Relaxed structures: amorphous SiO2/HfO2 with an oxide layer of 75% Pr and 25% Ta

Each slab has the added oxide between SiO2 below and HfO2 above. Learned potentials melted, quenched and relaxed it. DFT then relaxed only its middle, for up to 12 steps.

A slab (Hf24O110Pr6Si24Ta2), relaxed in r2SCAN:
166
Lattice="10.5 0 0 0 10.5 0 0 0 29" pbc="T T F"
O 7.008 1.477 5.099
O 7.602 4.289 5.132
O 7.91 9.407 5.184
O 3.692 1.853 5.299
O 3.615 4.779 5.4
O 8.846 6.849 5.357
O 2.352 7.379 5.475
O 5.194 10.15 5.503
O 0.074 8.82 5.707
Si 6.789 10.482 5.743
O 2.514 9.981 5.801
Si 7.038 2.917 5.869
Si 9.007 8.393 5.91
Si 7.943 5.652 6.004
Si 3.836 0.393 6.053
Si 3.943 3.288 6.054
Si 2.973 6.073 6.222
Si 1.629 8.667 6.195
O 6.534 6.389 6.316
O 5.534 3.272 6.409
O 8.116 2.613 7.035
O 1.665 5.462 6.973
O 4.109 6.675 7.228
O 2.869 3.189 7.283
O 8.678 5.124 7.368
O 6.96 10.434 7.364
O 8.649 8.45 7.508
O 0.127 3.354 7.587
Si 5.672 6.67 7.648
O 3.984 0.674 7.658
Si 1.584 4.051 7.751
O 1.655 8.47 7.822
Si 9.042 3.619 7.883
O 6.181 8.06 8.343
Si 7.398 9.168 8.284
O 5.913 5.393 8.616
Si 4.162 1.448 9.113
O 4.645 3.04 9.238
O 1.684 4.337 9.341
Si 1.645 8.366 9.391
O 8.824 3.4 9.52
O 2.617 1.568 9.605
Si 5.273 4.469 9.783
O 7.463 9.672 9.816
O 0.43 7.429 9.872
O 3.032 7.789 9.936
O 1.253 9.827 9.928
O 5.102 0.451 10.025
Si 1.658 0.722 10.577
O 4.396 5.635 10.586
O 6.467 3.826 10.681
Si 6.075 9.831 10.792
O 5.325 8.362 10.927
Si 7.993 3.444 10.962
Si 4.136 7.244 10.976
O 0.356 1.523 11.091
O 8.692 7.127 11.08
Pr 0.805 3.982 11.303
Si 10.294 7.393 11.343
O 8.789 4.652 11.783
O 2.635 0.46 11.862
O 8.121 2.251 12.03
O 6.56 5.885 12.116
Si 8.15 6.126 12.222
O 0.45 6.18 12.206
O 6.735 10.292 12.163
O 10.382 8.678 12.325
Pr 9.03 0.1 12.448
O 3.482 7.281 12.482
O 2.063 2.886 13.064
Si 2.178 1.279 13.161
O 4.323 4.862 13.493
Si 5.788 5.482 13.481
O 8.522 6.724 13.684
O 0.842 0.511 13.788
O 5.589 7.024 14.095
O 3.225 0.898 14.375
Ta 3.598 7.012 14.377
Pr 0.214 7.305 14.408
O 6.804 4.694 14.472
Pr 7.176 2.331 14.593
O 2.094 5.912 14.646
O 2.769 8.636 14.949
O 7.969 10.416 14.856
Pr 3.105 3.673 15.19
Ta 1.834 10.457 15.442
O 9.195 2.611 15.455
O 0.226 9.391 15.708
Pr 7.251 6.704 15.763
O 5.218 2.64 15.921
O 1.49 1.841 16.018
O 4.38 5.989 15.978
O 9.487 6.363 16.236
O 6.037 9.037 16.237
Si 7.414 9.938 16.277
Hf 10.356 2.515 16.983
O 7.03 0.727 17.233
O 8.376 8.853 17.205
O 1.081 4.26 17.281
O 1.88 10.245 17.377
O 3.641 3.962 17.693
O 9.611 0.796 17.836
O 9.053 3.994 17.806
O 3.605 7.696 17.843
Hf 10.487 9.446 17.813
O 4.233 0.579 17.875
Hf 5.108 2.449 17.878
Hf 10.292 5.662 17.901
Hf 4.665 5.819 17.911
O 0.655 7.547 17.915
Hf 4.989 9.198 18.04
O 6.189 4.462 18.107
O 6.234 7.164 18.16
O 1.296 2.19 18.953
Hf 7.973 0.713 19.142
Hf 2.542 0.581 19.213
O 6.588 2.235 19.248
Hf 2.257 3.928 19.198
Hf 7.762 3.951 19.272
Hf 2.199 7.617 19.316
Hf 7.747 7.906 19.251
O 6.528 9.524 19.324
O 1.195 5.698 19.485
O 8.727 6.005 19.47
O 1.219 9.452 19.546
O 9.102 9.37 19.649
O 3.762 2.385 19.704
O 3.738 5.852 19.708
O 8.993 2.369 19.811
O 3.764 9.331 19.755
O 2.589 0.634 21.363
O 7.839 0.617 21.362
O 2.59 4.128 21.356
O 7.839 4.117 21.357
O 2.589 7.636 21.359
O 7.839 7.62 21.36
O 5.118 0.625 21.555
O 10.368 0.627 21.558
O 5.118 4.125 21.552
O 10.368 4.125 21.558
O 5.118 7.628 21.554
O 10.366 7.63 21.559
Hf 4.003 2.375 21.841
Hf 9.254 2.374 21.844
Hf 4.006 5.877 21.838
Hf 9.256 5.874 21.843
Hf 4.002 9.377 21.845
Hf 9.252 9.377 21.847
Hf 1.339 0.63 22.949
Hf 6.588 0.62 22.947
Hf 1.344 4.127 22.944
Hf 6.591 4.12 22.942
Hf 1.341 7.63 22.946
Hf 6.589 7.62 22.945
O 2.636 2.383 23.318
O 7.883 2.368 23.315
O 2.639 5.88 23.31
O 7.888 5.864 23.315
O 2.634 9.381 23.32
O 7.883 9.365 23.321
O 0.193 2.379 23.374
O 5.442 2.373 23.369
O 0.198 5.879 23.369
O 5.446 5.873 23.366
O 0.191 9.382 23.375
O 5.441 9.373 23.373

A slab (Hf24O110Pr6Si24Ta2), relaxed in r2SCAN:
166
Lattice="10.5 0 0 0 10.5 0 0 0 30" pbc="T T F"
O 0.666 5.363 5.393
O 9.705 2.914 5.474
O 4.953 0.424 5.833
O 2.442 7.147 5.762
O 10.183 0.298 5.902
O 7.594 1.298 5.913
O 0.193 8.203 5.999
O 2.316 9.972 5.999
Si 10.303 4.247 6.208
O 4.221 5.457 6.241
Si 0.956 6.766 6.216
Si 9.18 1.547 6.251
O 5.508 2.968 6.368
Si 6.073 1.426 6.515
O 6.653 5.391 6.506
O 4.506 8.368 6.461
Si 0.749 9.684 6.465
Si 3.874 9.891 6.536
O 9.153 5.271 6.667
Si 3.725 6.947 6.698
Si 5.353 4.503 6.885
O 0.578 3.699 7.529
Si 7.882 5.614 7.511
O 9.308 1.839 7.85
O 0.909 6.389 7.815
O 6.154 0.969 8.081
O 0.769 9.697 8.098
O 3.804 10.355 8.1
O 7.91 7.113 8.162
O 3.369 6.848 8.294
O 5.13 4.514 8.506
Si 10.492 2.656 8.625
O 7.689 4.542 8.733
Si 4.909 0.551 9.05
O 1.204 1.643 9.003
Si 2.011 6.292 9.001
Si 1.115 0.014 9.472
Si 6.327 4.783 9.593
O 2.405 4.945 9.789
Si 7.893 7.238 9.796
O 4.472 1.857 9.896
O 10.082 3.388 9.982
O 1.438 7.311 10.141
O 5.315 9.916 10.078
O 6.673 6.221 10.249
O 9.429 7.082 10.195
O 0.029 9.633 10.45
O 2.441 10.425 10.398
O 7.453 8.618 10.503
O 5.914 3.857 10.858
Si 0.125 7.976 10.855
Si 4.719 2.759 11.186
Si 6.076 9.08 11.197
Si 2.506 4.825 11.419
Si 10.103 3.863 11.548
O 3.374 3.467 11.678
O 5.17 7.884 11.75
O 8.819 4.769 11.794
O 0.982 4.723 11.939
Si 2.507 10.101 12.018
O 2.623 8.494 12.104
O 3.343 5.998 12.16
O 6.519 10.116 12.381
O 5.489 2.086 12.469
O 10.137 2.578 12.536
O 10.415 7.938 12.453
O 3.931 0.139 12.601
Si 3.807 7.527 12.588
O 1.294 0.176 12.819
Si 5.387 0.556 13.11
Pr 7.192 3.975 13.144
Pr 9.63 10.205 13.16
O 8.036 1.74 13.849
O 4.046 7.716 14.141
Hf 10.063 2.677 14.58
O 9.068 4.523 14.63
Pr 10.191 6.612 14.583
O 5.599 0.482 14.685
O 6.585 5.397 14.73
O 8.727 8.502 14.652
O 10.353 0.792 15.116
O 1.246 3.579 15.06
Hf 7.322 1.362 15.675
O 6.141 3.084 15.715
Pr 4.742 6.326 15.836
O 3.516 4.23 16.232
O 1.411 5.91 16.202
O 8.77 2.644 16.304
Si 1.85 4.333 16.347
O 6.319 8.218 16.291
Hf 7.745 4.576 16.402
O 8.617 6.397 16.515
Ta 8.181 8.294 16.478
Pr 4.325 9.736 16.533
O 3.389 1.417 16.645
O 8.128 10.329 16.648
O 10.393 8.249 16.678
Ta 4.638 2.708 16.911
O 3.213 7.792 17.089
O 5.942 1.123 17.329
O 6.153 5.371 17.364
Pr 10.386 0.503 17.504
O 1.406 3.617 17.717
Hf 1.403 7.46 17.789
O 7.881 3.879 18.504
O 8.203 8.783 18.487
O 1.412 9.442 18.548
O 4.794 3.335 18.64
O 5.163 9.437 18.657
Hf 6.923 0.032 18.809
O 8.658 1.119 19.037
O 1.217 5.948 19.11
Hf 6.415 5.258 19.331
O 0.85 1.578 19.438
Hf 1.271 3.991 19.7
O 4.902 6.506 19.677
O 7.934 6.347 19.875
O 6.398 1.4 20.15
Hf 8.253 2.751 20.132
O 3.34 0.96 20.239
Hf 4.797 8.311 20.281
Hf 1.56 10.448 20.276
Hf 4.573 2.361 20.438
Hf 8.52 8.116 20.36
O 9.987 3.78 20.647
O 3.025 3.798 20.711
O 6.747 9.103 20.712
O 6.538 3.866 20.805
O 3.049 8.997 20.814
O 10.16 9.26 20.766
O 1.351 2.6 22.449
O 4.854 2.598 22.444
O 8.352 2.602 22.443
O 4.854 7.849 22.442
O 1.359 7.851 22.431
O 8.353 7.852 22.434
O 1.359 5.126 22.633
O 4.856 5.125 22.634
O 8.357 5.129 22.632
O 1.357 10.381 22.628
O 4.858 10.377 22.64
O 8.355 10.379 22.635
Hf 3.107 4.01 22.927
Hf 6.606 4.012 22.923
Hf 10.105 4.014 22.928
Hf 3.106 9.263 22.919
Hf 6.607 9.264 22.925
Hf 10.106 9.266 22.913
Hf 1.355 1.345 24.029
Hf 4.857 1.349 24.029
Hf 8.356 1.35 24.027
Hf 1.359 6.603 24.017
Hf 4.858 6.596 24.024
Hf 8.357 6.601 24.02
O 3.102 0.2 24.448
O 10.108 0.202 24.445
O 3.106 2.642 24.403
O 6.604 2.643 24.398
O 10.1 2.646 24.405
O 3.109 5.452 24.449
O 6.607 5.45 24.448
O 10.108 5.457 24.447
O 3.101 7.895 24.394
O 6.61 7.892 24.397
O 10.107 7.897 24.384
O 6.609 0.2 24.456

A slab (Hf24O110Pr6Si24Ta2), relaxed in r2SCAN:
166
Lattice="10.5 0 0 0 10.5 0 0 0 30" pbc="T T F"
O 9.567 7.525 5.295
O 6.724 8.22 5.274
O 1.742 6.793 5.751
O 4.538 7.1 5.795
Si 8.147 7.855 6.063
Si 5.357 8.448 6.212
Si 0.199 6.823 6.274
O 7.968 3.675 6.444
O 10.166 5.298 6.523
Si 3.17 6.574 6.523
O 4.016 9.436 6.554
O 6.979 1.038 6.736
O 5.403 3.307 6.724
O 3.407 5.007 6.775
O 8.493 9.266 6.845
O 7.877 6.436 6.908
Si 6.842 2.643 7.072
Si 8.683 5.002 7.129
O 6.141 8.973 7.569
Si 7.304 10.127 7.557
Si 4.506 4.257 7.691
O 0.11 7.643 7.676
O 3.148 7.397 7.928
Si 3.329 9.028 8.003
O 1.824 9.548 8.252
O 5.345 5.358 8.604
O 6.963 2.756 8.682
O 3.683 3.305 8.702
O 8.854 4.557 8.703
Si 0.592 8.653 8.839
O 7.638 0.006 9.084
O 9.391 1.949 9.329
O 4.172 9.455 9.319
O 10.077 9.801 9.323
Si 8.347 3.191 9.421
Si 9.031 0.413 9.79
O 1.047 7.769 10.098
O 4.608 1.426 10.222
Si 3.971 2.902 10.224
Si 5.447 5.482 10.298
O 1.379 5.161 10.645
Si 4.181 10.427 10.587
O 5.007 3.978 10.842
O 6.976 5.782 10.827
O 2.542 2.825 10.995
O 8.148 3.298 11.004
O 9.545 6.347 11.016
O 4.477 6.526 11.03
Si 0.648 6.554 11.078
O 8.822 0.325 11.389
O 2.83 0.017 11.531
O 5.365 9.798 11.498
Si 1.586 3.926 11.668
Si 8.178 6.128 11.886
O 0.138 3.344 12.091
Si 9.035 3.406 12.353
O 1.217 6.906 12.544
O 7.954 7.402 12.812
O 8.535 4.844 12.916
Si 8.529 0.535 12.957
O 2.389 4.437 12.993
Pr 3.807 6.928 13.121
Si 5.525 10.069 13.065
Si 2.839 10.498 13.173
O 8.71 2.115 13.291
O 6.97 0.202 13.402
O 4.34 0.567 13.602
O 2.639 8.962 13.583
O 9.322 9.956 13.843
O 5.386 8.696 13.872
O 1.72 0.851 13.992
Pr 0.395 8.297 14.126
O 4.248 3.503 14.588
Si 2.779 4.135 14.553
Pr 7.499 8.412 14.758
O 5.526 6.26 14.855
O 2.6 5.66 15.163
O 1.731 3.14 15.297
O 9.287 6.862 15.437
Si 1.689 1.524 15.515
O 9.053 3.352 15.817
O 1.511 8.283 16.112
Pr 5.137 2.334 16.247
O 7.891 0.339 16.307
O 3.057 1.037 16.308
O 0.282 1.188 16.261
Hf 9.109 5.245 16.494
Ta 5.516 6.219 16.651
Ta 8.976 1.792 16.884
Hf 1.959 6.582 16.883
O 6.471 7.877 16.935
O 7.122 5.099 16.958
O 4.398 4.441 17.109
O 0.484 5.135 17.183
O 3.886 7.167 17.187
O 7.217 2.547 17.656
Pr 3.434 9.535 17.713
Pr 7.383 9.537 18.381
O 5.355 0.295 18.547
O 9.633 2.837 18.503
O 9.306 0.378 18.648
O 1.727 8.091 18.617
O 9.305 8.097 18.657
O 1.816 0.221 18.827
O 8.963 5.337 18.787
O 2.173 5.655 18.868
O 5.623 5.729 18.896
Hf 7.162 4.206 19.004
Hf 3.86 4.469 19.037
O 2.342 3.105 19.173
Hf 0.495 4.244 19.168
Hf 0.26 9.385 19.218
O 5.224 3.109 19.456
O 3.93 8.075 20.139
O 7.224 7.985 20.217
Hf 5.705 1.348 20.277
Hf 1.972 1.478 20.349
Hf 9.153 1.647 20.313
Hf 9.016 6.853 20.269
O 7.515 2.769 20.383
Hf 2.147 7.057 20.372
Hf 5.569 6.967 20.471
O 7.385 0.254 20.715
O 0.328 2.79 20.668
O 0.314 5.535 20.725
O 0.321 8.064 20.743
O 0.281 0.234 20.846
O 3.826 0.71 20.832
O 3.828 5.526 20.847
O 7.335 5.488 20.82
O 2.079 1.444 22.478
O 5.591 1.445 22.475
O 9.085 1.451 22.475
O 2.088 6.694 22.47
O 5.583 6.696 22.473
O 9.083 6.699 22.47
O 2.085 4.164 22.666
O 5.584 4.167 22.663
O 9.084 4.171 22.67
O 2.083 9.416 22.667
O 5.584 9.418 22.672
O 9.083 9.421 22.666
Hf 0.333 0.036 22.959
Hf 3.833 0.031 22.958
Hf 7.334 0.037 22.96
Hf 0.336 5.283 22.953
Hf 3.834 5.282 22.953
Hf 7.333 5.285 22.953
Hf 2.083 2.697 24.061
Hf 5.585 2.699 24.057
Hf 9.084 2.698 24.061
Hf 2.083 7.944 24.056
Hf 5.583 7.945 24.059
Hf 9.083 7.949 24.055
O 0.331 1.403 24.436
O 3.836 1.402 24.427
O 7.338 1.404 24.435
O 3.834 6.65 24.428
O 0.336 6.652 24.424
O 7.333 6.653 24.427
O 0.335 3.846 24.484
O 3.835 3.844 24.483
O 7.332 3.847 24.482
O 0.332 9.094 24.483
O 3.83 9.092 24.486
O 7.334 9.095 24.485

A slab (Hf24O110Pr6Si24Ta2), relaxed in r2SCAN:
166
Lattice="10.5 0 0 0 10.5 0 0 0 30" pbc="T T F"
O 8.241 4.316 5.442
O 5.349 4.508 5.575
O 0.232 5.026 5.562
O 10.277 2.437 5.964
O 2.716 5.594 5.976
O 0.695 7.567 6.032
Si 9.689 3.949 6.148
O 0.072 10.287 6.21
Si 6.854 4.629 6.257
O 8.18 1.117 6.404
Si 1.188 6.043 6.379
O 2.595 9.152 6.391
Si 3.985 4.705 6.501
O 5.634 1.477 6.624
O 3.477 3.138 6.739
Si 0.996 9.025 6.699
Si 9.772 1.103 6.762
O 6.851 6.189 6.767
O 5.046 8.304 7.203
Si 7.044 1.832 7.319
Si 4.295 1.884 7.436
O 6.988 3.467 7.409
Si 3.743 9.258 7.54
Si 5.669 6.847 7.706
O 3.729 0.395 7.754
O 9.613 4.097 7.775
O 4.532 5.652 7.751
O 0.929 5.877 7.99
O 0.747 9.041 8.309
O 9.845 1.242 8.414
O 7.288 1.22 8.815
O 4.702 2.615 8.821
Si 10.188 5.199 8.813
O 3.22 8.6 8.933
O 8.946 6.193 9.098
O 6.398 7.083 9.131
Si 1.727 8.846 9.536
Si 8.717 1.416 9.589
Si 7.695 6.702 9.982
O 0.436 4.771 10.239
O 8.796 2.838 10.305
Si 4.143 2.484 10.405
O 1.687 7.497 10.423
O 1.55 10.137 10.458
O 2.881 3.567 10.631
O 8.819 0.232 10.698
O 3.712 0.962 10.833
O 8.268 7.909 10.869
O 7.021 5.634 11.096
O 4.524 6.867 11.106
Si 1.714 4.492 11.303
O 5.326 2.886 11.449
Si 2.982 7.316 11.425
Si 2.659 10.442 11.615
Si 5.764 6.276 12.022
O 3.193 8.864 12.005
O 2.304 5.894 12.052
Pr 8.943 3.962 12.195
Si 8.399 0.413 12.259
O 6.842 0.91 12.342
Si 8.235 7.901 12.506
O 0.93 3.893 12.589
Si 6.027 2.242 12.784
O 6.616 7.523 12.808
O 2.033 0.633 12.876
O 9.354 1.525 12.94
O 8.502 9.435 12.986
O 9.275 6.798 13.082
O 5.116 5.471 13.208
O 7.051 3.294 13.474
O 4.878 1.799 13.854
Pr 0.676 5.896 14.231
Pr 0.726 1.855 14.256
O 9.794 3.955 14.548
O 2.584 7.359 14.708
Pr 5.025 7.039 14.891
O 2.906 3.376 14.952
Si 3.931 2.008 15.127
O 7.681 0.926 15.35
O 0.028 10.029 15.377
O 2.856 0.889 15.472
O 7.161 6.055 15.484
Pr 7.961 3.447 15.688
Pr 2.35 9.187 15.994
O 8.141 8.581 16.243
Ta 8.909 10.413 16.204
O 9.601 6.29 16.366
Si 8.086 6.941 16.45
O 4.708 8.908 16.447
O 9.872 1.864 16.528
O 4.702 2.558 16.471
O 1.59 5.323 16.548
O 4.467 5.487 16.601
Ta 3.103 4.188 16.676
O 1.858 3.205 17.919
O 7.272 6.748 17.913
O 6.588 0.469 18.128
O 6.753 3.79 18.105
Hf 0.162 5.71 18.09
O 1.729 7.884 18.065
O 9.611 3.964 18.244
O 9.229 10.484 18.198
O 1.307 0.282 18.284
O 4.042 0.459 18.317
Hf 5.266 9.318 18.3
Hf 0.176 2.059 18.381
Hf 5.4 2.103 18.53
O 4.139 3.931 18.458
Hf 5.49 5.558 18.599
O 4.559 7.344 18.584
O 9.7 7.418 18.599
Hf 0.277 9.111 18.912
O 1.694 5.575 19.482
O 6.89 8.948 19.64
Hf 7.894 0.302 19.782
Hf 8.099 3.851 19.761
Hf 8.094 7.263 19.831
Hf 2.912 7.385 19.774
Hf 2.717 0.408 19.866
Hf 2.681 3.789 19.899
O 9.352 2.009 20.033
O 6.837 2.111 20.032
O 1.536 2.121 20.14
O 6.854 5.557 20.093
O 4.125 2.121 20.244
O 9.394 5.536 20.247
O 4.116 9.198 20.187
O 4.111 5.579 20.304
O 1.621 9.103 20.332
O 9.318 9.166 20.366
O 2.978 0.345 21.931
O 8.229 0.347 21.933
O 8.23 3.844 21.933
O 2.981 3.851 21.932
O 2.979 7.346 21.932
O 8.229 7.348 21.932
O 0.256 0.345 22.129
O 5.509 0.347 22.129
O 0.26 3.846 22.128
O 5.508 3.846 22.13
O 0.258 7.342 22.129
O 5.508 7.348 22.127
Hf 4.397 2.095 22.413
Hf 9.645 2.096 22.415
Hf 4.394 5.597 22.415
Hf 9.645 5.593 22.416
Hf 4.394 9.097 22.414
Hf 9.644 9.093 22.414
Hf 1.731 0.344 23.516
Hf 6.983 0.346 23.52
Hf 1.732 3.845 23.518
Hf 6.982 3.845 23.519
Hf 1.732 7.343 23.519
Hf 6.98 7.346 23.517
O 0.587 2.096 23.942
O 3.029 2.097 23.884
O 5.837 2.095 23.944
O 8.279 2.099 23.89
O 0.585 5.594 23.945
O 3.028 5.599 23.891
O 5.835 5.597 23.942
O 8.276 5.597 23.887
O 0.588 9.094 23.939
O 3.029 9.095 23.889
O 5.837 9.098 23.941
O 8.28 9.096 23.891

A slab (Hf24O110Pr6Si24Ta2), relaxed in r2SCAN:
166
Lattice="10.5 0 0 0 10.5 0 0 0 30" pbc="T T F"
O 6.974 1.133 5.475
O 1.548 0.157 5.699
O 4.211 0.313 5.656
O 9.504 0.503 5.665
O 8.792 3.213 5.665
Si 8.408 1.641 6.064
O 10.424 8.464 6.193
Si 5.689 0.572 6.326
O 9.564 5.928 6.313
Si 2.854 0.858 6.372
O 3.076 2.492 6.447
Si 0.152 10.073 6.359
Si 8.686 4.574 6.61
O 7.142 5.053 6.592
O 6.045 9.573 6.82
Si 9.586 7.378 7.09
O 4.683 4.481 7.209
O 8.088 7.968 7.189
O 5.433 1.809 7.362
Si 4.251 2.934 7.508
O 8.391 1.663 7.699
Si 5.97 5.375 7.656
O 5.741 6.997 7.735
Si 6.633 8.383 7.733
O 2.651 0.529 7.982
O 0.504 2.255 8.037
O 0.215 10.229 7.994
O 9.149 4.119 8.104
Si 9.465 2.589 8.5
Si 1.196 0.878 8.616
O 10.138 7.206 8.624
O 3.826 2.789 9.048
O 6.43 4.784 9.091
O 6.766 9.087 9.175
O 1.758 1.088 10.124
Si 3.368 1.656 10.133
O 9.379 2.513 10.094
Si 10.102 7.572 10.21
O 4.435 0.427 10.312
O 8.153 0.413 10.561
Si 7.508 9.425 10.551
Si 6.281 4.429 10.695
O 0.75 8.58 10.66
O 8.69 8.33 10.754
O 6.876 2.882 10.918
O 10.199 6.121 10.937
Si 8.215 1.952 11.068
O 4.751 4.658 11.183
O 3.409 2.465 11.488
O 2.008 4.907 11.46
O 7.171 5.385 11.674
O 3.987 8.726 11.668
O 6.379 9.589 11.709
Si 4.828 10.097 11.665
Si 0.571 5.358 12.065
Si 3.476 4.91 12.183
Pr 0.489 9.848 12.473
O 8.845 1.868 12.576
O 10.286 4.041 12.586
O 3.575 6.414 12.752
O 4.442 0.495 12.992
Si 3.55 7.971 13.039
O 1.552 1.263 13.184
Si 7.516 5.464 13.269
O 0.767 6.367 13.341
Ta 3.199 2.006 13.354
Si 9.322 3.144 13.532
O 3.438 3.928 13.488
O 8.737 6.472 13.529
O 2.281 8.82 13.585
O 7.933 3.978 13.783
O 6.303 6.028 14.175
O 10.006 8.639 14.209
Si 10.08 6.998 14.273
O 4.607 8.21 14.269
O 9.994 2.687 14.902
O 3.332 1.736 15.235
Ta 6.005 7.397 15.501
Pr 3.311 9.847 15.581
O 10.268 6.634 15.845
O 5.719 9.361 16.066
O 5.017 3.565 16.206
O 7.71 7.609 16.208
O 1.711 4.267 16.288
O 1.681 8.708 16.625
Pr 9.996 8.974 16.609
O 7.316 1.038 16.716
Hf 10.488 3.323 16.796
O 8.438 3.855 16.785
O 5.033 6.561 16.761
Hf 3.212 3.086 16.864
Si 6.11 0.015 17.093
O 1.397 1.736 17.064
Hf 6.641 3.111 17.09
O 4.702 0.823 17.305
Pr 1.625 6.359 17.611
Pr 8.398 5.978 17.998
O 10.474 4.807 18.286
O 6.394 4.659 18.416
O 3.387 4.757 18.384
O 10.036 7.61 18.508
O 6.409 10.032 18.631
O 10.16 2.417 18.735
O 3.196 2.317 18.844
O 3.382 7.487 18.758
Hf 4.93 6.157 18.933
O 6.596 7.31 18.893
Hf 1.365 1.14 19.001
O 6.388 2.239 18.959
O 10.482 10.168 19.001
Pr 8.404 0.943 19.117
Hf 4.708 0.878 19.447
O 2.858 10.319 19.39
O 8.428 4.747 20.153
Hf 10.227 3.822 20.301
Hf 9.976 8.528 20.32
Hf 6.71 3.712 20.407
Hf 3.147 3.776 20.366
Hf 3.246 8.6 20.396
Hf 6.665 8.618 20.381
O 1.457 4.795 20.514
O 4.919 4.797 20.539
O 8.33 9.791 20.537
O 4.976 9.872 20.695
O 1.339 2.183 20.759
O 4.888 7.368 20.837
O 1.373 7.877 20.801
O 4.784 2.244 20.902
O 8.34 2.34 20.884
O 8.406 7.374 20.873
O 3.123 3.413 22.505
O 6.634 3.411 22.508
O 10.13 3.413 22.508
O 3.126 8.66 22.5
O 6.634 8.66 22.502
O 10.129 8.661 22.501
O 3.125 0.884 22.7
O 6.631 0.883 22.697
O 10.127 0.884 22.702
O 3.129 6.133 22.7
O 6.627 6.131 22.696
O 10.126 6.132 22.701
Hf 1.376 2 22.991
Hf 4.878 1.997 22.984
Hf 8.379 2.001 22.989
Hf 1.376 7.247 22.982
Hf 4.879 7.247 22.985
Hf 8.378 7.249 22.983
Hf 3.126 4.661 24.092
Hf 6.627 4.663 24.091
Hf 10.127 4.662 24.094
Hf 3.126 9.908 24.087
Hf 6.629 9.912 24.087
Hf 10.127 9.909 24.088
O 1.376 0.555 24.517
O 4.878 0.556 24.509
O 8.377 0.558 24.516
O 1.379 3.365 24.468
O 4.874 3.366 24.456
O 8.382 3.367 24.466
O 1.376 5.809 24.515
O 4.879 5.809 24.518
O 8.373 5.81 24.515
O 1.38 8.612 24.457
O 4.878 8.615 24.455
O 8.38 8.615 24.458
